Relaxed structures from a DFT study of these cases:
- Sn on In's site with added H near the interface of amorphous HfO2 on amorphous In3GaZn2O8
- Sn on In's site near the interface of amorphous HfO2 on amorphous In3GaZn2O8

They can include metastable forms and reference structures, such as a clean host or a free molecule. Learned potentials proposed many of the starting structures, and made any amorphous part.

A periodic cell (Ga10HHf40In29O160SnZn20, charge +2), relaxed in HSE06:
261
Lattice="11 0 0 0 11 0 0 0 26.6804" pbc="T T T"
O 4.346 5.803 0.342
In 1.718 9.242 0.25
O 5.033 0.05 0.55
O 3.475 8.304 0.749
Ga 0.833 4.077 0.75
In 9.664 1.809 0.939
O 10.51 5.398 0.948
Zn 5.037 1.901 1.107
O 0.425 7.785 1.133
O 7.04 5.337 1.441
Zn 6.91 7.421 1.425
O 7.423 9.671 1.473
O 8.866 7.371 1.618
In 9.603 9.42 1.788
In 1.915 0.941 1.892
O 0.597 2.587 1.92
O 0.691 10.223 1.897
O 1.944 5.071 1.966
In 4.854 9.539 1.97
In 3.652 6.558 2.109
Zn 7.194 0.454 2.2
O 3.548 2.156 2.449
Zn 5.896 4.154 2.378
In 8.893 5.28 2.368
Ga 0.723 6.452 2.406
O 9.216 0.436 2.489
O 6.428 2.314 2.511
O 5.38 7.646 2.785
O 9.171 3.236 2.858
O 3.103 10.422 2.943
Zn 3.026 3.836 3.234
O 2.102 7.33 3.332
O 4.604 5.059 3.456
O 5.767 10.743 3.553
O 10.491 5.98 3.683
In 1.516 9.251 3.668
Zn 4.189 0.858 3.867
O 10.243 9.132 3.9
Zn 7.717 2.42 3.964
In 0.001 3.361 3.989
O 7.898 5.655 4.29
O 0.609 1.315 4.351
In 9.909 0.139 4.52
In 9.214 7.427 4.646
O 1.844 4.017 4.731
In 5.772 6.579 4.652
O 7.251 8.106 4.948
O 7.993 0.7 4.984
In 6.611 9.971 5.315
O 3.443 1.354 5.535
O 7.132 3.114 5.719
O 9.912 3.771 5.732
O 3.815 6.933 5.721
O 1.817 9.331 5.733
Ga 8.109 4.678 5.867
In 2.459 5.417 6.064
In 1.488 1.111 6.252
O 6.262 5.496 6.385
O 4.72 9.748 6.357
O 9.909 7.885 6.545
Ga 3.324 8.525 6.515
O 10.618 0.048 6.577
Ga 4.222 0.438 6.943
Zn 5.551 3.62 6.904
In 7.615 1.439 6.988
Zn 0.301 9.161 6.967
O 7.431 10.382 7.221
O 5.538 1.627 7.396
O 3.704 4.229 7.415
H 3.125 3.463 7.527
O 8.844 5.266 7.497
O 0.959 5.457 7.477
Sn 10.558 3.96 7.67
O 0.983 2.494 7.815
O 2.672 0.319 7.924
Ga 9.143 7.042 7.939
O 9.157 2.353 8.032
Zn 6.299 6.111 8.178
O 2.763 8.114 8.227
In 10.165 0.448 8.594
O 7.531 7.539 8.716
O 6.287 4.105 8.815
O 0.439 9.725 8.875
Zn 1.469 6.717 8.995
In 6.982 9.616 9.067
O 10.409 7.001 9.28
Zn 5.436 1.328 9.432
Zn 2.038 1.919 9.394
In 2.589 9.781 9.527
O 5.012 10.412 9.543
O 7.332 1.327 9.647
In 8.027 3.4 9.733
O 10.091 4.225 9.694
O 8.984 10.024 9.749
O 3.952 2.452 9.824
In 4.386 4.455 9.771
O 5.259 6.433 9.847
O 2.666 5.639 10.219
Ga 10.492 8.772 10.281
O 10.418 1.2 10.479
O 2.273 0.443 10.729
O 1.31 8 10.721
Ga 9.806 5.903 10.76
In 7.004 7.045 11.024
O 8.024 5.244 11.096
O 6.615 9.056 11.123
In 8.489 0.606 11.244
O 1.649 2.962 11.168
In 3.741 7.186 11.162
O 9.147 7.647 11.317
O 3.555 9.164 11.486
Ga 5.154 10.125 11.539
In 10.619 3.004 11.617
O 8.524 2.722 11.73
Zn 0.734 0.358 11.861
In 3.543 1.887 11.898
O 4.08 4.084 12.033
In 2.02 4.779 12.097
O 10.853 5.189 12.123
O 10.78 9.666 12.07
O 5.423 0.897 12.154
O 5.405 6.752 12.536
In 1.298 8.302 12.795
Zn 8.039 4.196 12.904
O 8.03 10.694 12.994
O 10.809 1.494 13.15
O 2.613 6.581 13.111
In 9.102 8.799 13.085
Ga 4.966 5.105 13.273
O 2.609 0.998 13.538
O 5.194 9.869 13.631
O 6.377 4.087 13.773
O 10.675 7.458 13.827
O 1.221 3.913 13.911
Zn 5.863 8.064 13.987
O 7.717 7.708 14.058
Hf 6.358 0.421 14.225
Zn 3.367 10.368 14.339
O 9.193 4.564 14.398
Hf 10.954 5.557 14.372
O 2.243 8.752 14.618
Zn 9.798 0.73 14.741
Hf 1.197 2.014 14.695
O 4.306 5.298 14.992
O 5.2 1.923 15.077
O 8.074 0.427 15.382
Hf 3.127 7.007 15.359
O 0.51 10.951 15.379
Zn 8.274 6.728 15.574
O 10.454 2.444 15.656
O 4.891 7.985 15.666
Hf 5.822 3.894 15.768
O 1.473 5.905 15.79
O 2.466 2.385 16.223
O 9.995 5.943 16.231
O 5.853 10.763 16.166
O 3.115 10.717 16.283
O 7.482 2.794 16.361
Hf 9.247 3.859 16.443
O 6.953 5.443 16.378
Hf 1.368 9.738 16.701
Hf 4.341 1.213 16.849
O 7.641 7.944 17.055
O 2.462 7.831 17.225
Hf 5.81 8.939 17.209
Hf 7.788 0.919 17.321
O 4.678 3.387 17.332
O 10.791 8.289 17.377
O 0.136 4.124 17.589
Hf 0.64 6.411 17.631
O 9.476 10.695 17.667
Hf 2.013 3.323 17.911
O 9.244 2.095 18.23
O 8.635 4.665 18.213
O 5.947 1.272 18.319
Hf 9.043 8.816 18.347
Hf 7.079 6.026 18.351
O 5.31 7.396 18.429
O 4.5 9.904 18.528
O 7.221 10.033 18.514
O 1.29 10.683 18.476
O 3.365 1.896 18.675
O 2.182 5.193 18.696
O 0.896 2.147 19.122
Hf 10.485 0.58 19.233
O 5.983 4.811 19.328
Hf 10.055 3.695 19.436
Hf 3.65 8.161 19.437
Hf 5.245 2.999 19.451
O 10.695 5.899 19.498
O 8.346 7.198 19.496
O 1.538 7.744 19.759
O 10.027 9.499 19.995
Hf 5.898 10.709 20.034
Hf 2.501 0.694 20.098
O 6.829 2.438 20.513
Hf 1.541 5.798 20.633
O 4.518 1.043 20.728
O 9.832 1.962 20.697
O 8.721 4.516 20.736
O 3.643 6.554 20.663
O 2.723 9.739 20.763
O 5.066 9.031 20.91
O 0.638 0.206 21.001
O 0.493 4.009 21.026
Hf 9.309 6.359 21.138
O 4.317 3.692 21.163
Hf 0.716 9.09 21.195
O 7.322 10.638 21.385
O 2.307 1.939 21.723
O 0.118 6.994 21.877
Hf 7.49 3.492 21.994
Hf 0.322 2.164 22.073
O 8.049 7.618 22.103
Hf 4.402 5.494 22.244
O 6.421 5.215 22.401
O 2.264 5.642 22.537
Hf 3.903 9.153 22.614
Hf 4.161 2.157 22.662
Hf 8.217 9.53 22.667
O 1.967 8.57 22.834
O 10.231 9.414 22.799
O 4.223 0.045 23.133
O 8.874 5.379 23.086
O 6.203 2.363 23.27
O 8.898 2.626 23.28
O 4.797 7.386 23.284
O 0.605 0.688 23.719
O 4.045 4.053 23.653
O 0.429 3.261 23.817
Hf 7.28 6.59 23.803
Hf 1.357 6.868 23.822
O 7.296 8.648 24.273
O 8.623 10.914 24.265
O 3.217 1.831 24.572
Hf 9.722 4.224 24.55
Hf 7.546 1.711 24.676
Hf 10.526 10.258 24.682
O 10.947 5.917 24.927
O 3.742 9.215 24.865
O 6.147 0.203 24.962
O 5.767 5.821 25.01
O 2.819 6.316 25.055
Hf 1.179 1.919 25.247
O 0.59 8.511 25.246
Hf 4.139 0.128 25.271
O 8.047 3.511 25.492
O 8.427 6.255 25.502
Hf 3.852 4.363 25.616
Hf 4.501 7.407 25.591
Hf 7.314 9.89 26.066
O 10.86 0.586 26.19
O 10.602 3.138 26.215
O 9.315 9.156 26.234
O 2.173 3.516 26.291
Zn 6.788 4.717 26.305
Hf 10.043 7.116 26.373
O 2.382 0.295 26.508
O 5.272 3.241 26.455
O 6.045 8.323 26.564
O 7.954 0.97 26.655

A periodic cell (Ga10HHf40In29O160SnZn20, charge +1, net moment 1 μB), relaxed in HSE06:
261
Lattice="11 0 0 0 11 0 0 0 26.6804" pbc="T T T"
O 4.341 5.789 0.331
In 1.719 9.237 0.253
O 5.038 0.037 0.533
Ga 0.826 4.074 0.747
O 3.48 8.294 0.732
In 9.652 1.811 0.942
O 10.501 5.389 0.929
Zn 5.051 1.891 1.103
O 0.431 7.767 1.116
O 7.033 5.324 1.433
Zn 6.907 7.411 1.417
O 7.42 9.671 1.465
O 8.864 7.364 1.583
In 9.604 9.411 1.788
In 1.907 0.936 1.903
O 0.591 2.578 1.901
O 0.693 10.21 1.887
O 1.94 5.065 1.96
In 4.851 9.534 1.968
In 3.656 6.545 2.105
Zn 7.2 0.43 2.254
O 3.552 2.152 2.436
Zn 5.913 4.147 2.413
In 8.892 5.279 2.361
Ga 0.728 6.45 2.405
O 9.218 0.425 2.483
O 6.434 2.302 2.507
O 9.169 3.23 2.834
O 5.384 7.639 2.767
O 3.104 10.417 2.936
Zn 3.026 3.826 3.241
O 2.108 7.331 3.321
O 4.6 5.055 3.454
O 5.763 10.728 3.556
O 10.489 5.974 3.672
In 1.519 9.249 3.684
Zn 4.193 0.857 3.861
O 10.247 9.117 3.891
Zn 7.729 2.426 3.963
In 10.996 3.359 3.987
O 0.618 1.31 4.333
O 7.891 5.648 4.28
In 9.917 0.127 4.523
O 1.842 4.01 4.734
In 5.769 6.584 4.655
In 9.219 7.421 4.661
O 7.254 8.101 4.948
O 7.994 0.697 4.975
In 6.617 9.965 5.331
O 3.449 1.361 5.526
O 7.124 3.116 5.711
O 9.902 3.772 5.731
O 3.829 6.936 5.722
O 1.831 9.319 5.748
Ga 8.102 4.682 5.869
In 2.455 5.426 6.06
In 1.489 1.137 6.247
O 6.266 5.494 6.388
O 4.731 9.751 6.377
Ga 3.338 8.519 6.532
O 10.63 0.054 6.578
O 9.91 7.897 6.558
Ga 4.223 0.446 6.934
Zn 5.544 3.622 6.903
In 7.622 1.446 6.977
Zn 0.311 9.167 6.974
O 7.449 10.387 7.234
O 5.541 1.63 7.401
O 3.697 4.234 7.428
H 3.107 3.474 7.533
O 8.841 5.273 7.502
O 0.954 5.472 7.479
Sn 10.557 3.969 7.673
O 0.995 2.514 7.818
O 2.679 0.334 7.928
Ga 9.142 7.047 7.947
O 9.155 2.36 8.044
Zn 6.297 6.118 8.178
O 2.788 8.114 8.254
In 10.156 0.441 8.594
O 7.529 7.542 8.732
O 6.282 4.112 8.821
O 0.449 9.726 8.888
Zn 1.472 6.721 8.992
In 6.984 9.624 9.076
O 10.409 7.005 9.291
Zn 5.434 1.331 9.424
Zn 2.044 1.921 9.392
In 2.603 9.796 9.526
O 5.006 10.414 9.567
O 7.326 1.323 9.664
In 8.021 3.4 9.735
O 10.089 4.231 9.71
O 3.955 2.454 9.84
In 4.378 4.46 9.761
O 5.254 6.442 9.85
O 8.988 10.02 9.766
O 2.661 5.64 10.229
Ga 10.498 8.77 10.289
O 10.416 1.199 10.482
O 2.278 0.45 10.739
O 1.314 7.992 10.738
Ga 9.806 5.905 10.77
In 7.001 7.049 11.019
O 8.021 5.248 11.11
O 6.619 9.063 11.142
O 1.649 2.965 11.179
In 3.733 7.2 11.151
In 8.488 0.606 11.25
O 9.149 7.647 11.33
O 3.55 9.173 11.518
Ga 5.154 10.129 11.549
In 10.616 3.008 11.605
O 8.523 2.723 11.74
Zn 0.729 0.36 11.853
In 3.546 1.892 11.904
O 4.076 4.085 12.045
In 2.02 4.785 12.104
O 10.853 5.195 12.14
O 10.784 9.668 12.083
O 5.426 0.899 12.182
O 5.397 6.757 12.539
In 1.302 8.309 12.805
Zn 8.04 4.203 12.904
O 8.038 10.7 13.009
O 2.607 6.584 13.138
In 9.102 8.8 13.089
O 10.815 1.5 13.151
Ga 4.966 5.11 13.273
O 2.616 1.005 13.551
O 5.197 9.869 13.648
O 6.38 4.095 13.78
O 10.678 7.466 13.845
O 1.227 3.921 13.926
Zn 5.863 8.062 13.984
O 7.718 7.716 14.071
Hf 6.359 0.423 14.224
Zn 3.369 10.369 14.338
O 9.191 4.576 14.406
Hf 10.958 5.563 14.377
O 2.238 8.759 14.638
Zn 9.796 0.733 14.729
Hf 1.197 2.02 14.691
O 4.307 5.298 14.997
O 5.203 1.927 15.085
O 8.075 0.437 15.387
Hf 3.128 7.004 15.359
O 0.505 10.953 15.382
Zn 8.278 6.725 15.574
O 10.452 2.444 15.656
O 4.89 7.984 15.668
Hf 5.821 3.897 15.77
O 1.476 5.908 15.802
O 2.464 2.385 16.225
O 9.998 5.946 16.239
O 5.856 10.767 16.172
O 3.117 10.72 16.286
O 7.482 2.801 16.368
Hf 9.249 3.861 16.441
O 6.95 5.448 16.381
Hf 1.37 9.739 16.692
Hf 4.342 1.216 16.85
O 7.641 7.946 17.056
O 2.471 7.831 17.238
Hf 5.811 8.94 17.206
Hf 7.787 0.921 17.321
O 4.673 3.391 17.334
O 10.794 8.293 17.376
O 0.138 4.122 17.59
Hf 0.643 6.417 17.639
O 9.473 10.696 17.667
Hf 2.015 3.323 17.911
O 9.246 2.095 18.23
O 8.634 4.665 18.212
O 5.946 1.275 18.32
Hf 9.043 8.817 18.344
Hf 7.08 6.028 18.351
O 5.311 7.398 18.428
O 4.499 9.904 18.525
O 7.221 10.032 18.515
O 1.29 10.682 18.473
O 3.365 1.895 18.675
O 2.183 5.193 18.699
O 0.898 2.145 19.12
Hf 10.487 0.579 19.23
O 5.98 4.815 19.325
Hf 10.054 3.693 19.434
Hf 3.641 8.16 19.423
Hf 5.245 3.002 19.451
O 10.693 5.895 19.497
O 8.348 7.199 19.494
O 1.528 7.739 19.752
O 10.025 9.5 19.993
Hf 5.896 10.707 20.033
Hf 2.501 0.692 20.095
O 6.83 2.446 20.51
Hf 1.538 5.796 20.633
O 4.518 1.044 20.725
O 9.833 1.959 20.695
O 8.717 4.514 20.728
O 3.638 6.56 20.659
O 2.721 9.734 20.752
O 5.067 9.033 20.906
O 0.638 0.202 20.998
O 0.491 4.007 21.024
Hf 9.308 6.355 21.138
O 4.308 3.694 21.155
Hf 0.714 9.088 21.193
O 7.322 10.638 21.38
O 2.304 1.938 21.718
O 0.117 6.992 21.874
Hf 7.491 3.496 21.996
Hf 0.32 2.161 22.075
O 8.049 7.615 22.097
Hf 4.399 5.497 22.239
O 6.417 5.216 22.394
O 2.262 5.642 22.533
Hf 3.904 9.149 22.61
Hf 4.159 2.157 22.658
Hf 8.219 9.528 22.662
O 1.968 8.569 22.825
O 10.233 9.41 22.792
O 4.213 0.044 23.124
O 8.868 5.371 23.074
O 6.199 2.363 23.258
O 8.899 2.623 23.273
O 4.799 7.382 23.275
O 4.042 4.054 23.643
O 0.601 0.687 23.713
O 0.428 3.26 23.811
Hf 7.277 6.59 23.802
Hf 1.355 6.87 23.823
O 8.625 10.915 24.248
O 7.296 8.649 24.263
Hf 9.719 4.223 24.549
O 3.215 1.833 24.564
Hf 7.544 1.706 24.669
Hf 10.523 10.256 24.682
O 6.145 0.198 24.943
O 10.945 5.915 24.915
O 3.75 9.211 24.853
O 5.766 5.816 25.003
O 2.818 6.315 25.043
Hf 1.174 1.914 25.248
O 0.593 8.51 25.237
Hf 4.135 0.127 25.267
O 8.036 3.513 25.476
O 8.43 6.248 25.484
Hf 3.849 4.351 25.609
Hf 4.5 7.401 25.591
Hf 7.309 9.895 26.065
O 10.855 0.581 26.183
O 10.593 3.13 26.201
O 9.311 9.155 26.219
O 2.163 3.519 26.278
Zn 6.771 4.7 26.305
O 5.267 3.214 26.423
Hf 10.039 7.115 26.367
O 2.379 0.294 26.498
O 6.053 8.312 26.546
O 7.957 0.968 26.63
